Computed properties of Rb2LiIrI4Br2 (C2/m)

This crystal was built from Rb2LiIrBr6 (P-3m1; itself a constructed crystal) by replacing 66.7% of the Br by I in an ordered pattern.

The geometry is from r2SCAN (our DFT code, 500 eV cutoff) under symmetry constraints. Single-point runs followed with G0W0@PBE (VASP). Values from PBEsol (our DFT code) follow a separate relaxation.

Computing times, on virtual CPUs of a shared AMD EPYC server
Method | k-points | One run
r2SCAN (our DFT code) | 4×4×4 | 80 s on 1 CPU
PBEsol (our DFT code) | 4×4×4 | 44 s on 1 CPU
r2SCAN+SOC (our DFT code) | 4×4×4 | 80 s on 8 CPUs
HSE06 (VASP) | 2×2×2 | not given
DD-RSH-CAM (VASP) | 2×2×2 | not given
G0W0@PBE (VASP) | 2×2×2 | not given
evGW0@r2SCAN (VASP) | 2×2×2 | not given
One run is the wall time to compute the 10-atom cell from scratch, at fixed geometry with those k-points, plus any analysis of its bands, orbitals and charges, which differs between methods. One run of DD-RSH-CAM (VASP) leaves out the run for its permittivity.

The G0W0@PBE gap is rough, as its basis and k-mesh aren't fully converged. Spin-orbit coupling is left out of the properties listed below, though the crystal holds I and Ir. The formation energy's elemental references include the Br2 molecule and the I2 molecule.

The crystal is monoclinic (C2/m). Its primitive cell in POSCAR format:
Rb2LiIrI4Br2
1.0
0.6217 -6.6779 3.9554
-0.6217 6.6779 3.9554
-6.8172 0.6329 0
Li I Br Rb Ir
1 4 2 2 1
Direct
0 0 0
0.3363 0.1431 0.7457
0.6637 0.8569 0.2543
0.8569 0.6637 0.7457
0.1431 0.3363 0.2543
0.8572 0.1428 0.6927
0.1428 0.8572 0.3073
0.6522 0.3478 0.2976
0.3478 0.6522 0.7024
0 0 0.5

At 0 K, r2SCAN finds a vibration that is very soft or unstable.

Property | Method and value
Band gap (eV) | r2SCAN gives 1.79, G0W0@PBE gives 2.94, PBEsol gives 1.41
Formation energy (eV/atom) | r2SCAN gives −1.264, PBEsol gives −1.136
Volume per atom (Å³) | r2SCAN gives 35.70, PBEsol gives 34.09
Harmonic-mean electron mass (m_e) | r2SCAN gives 0.955, PBEsol gives 0.860

In r2SCAN the gap is indirect; the valence edge is mainly Ir d and I p; the conduction edge is mainly Ir d and I p. The self-consistent evGW0@r2SCAN in the program VASP gives a band gap of 3.49 eV. The hybrid DD-RSH-CAM in the program VASP disagrees on the band gap, giving 3.81 eV.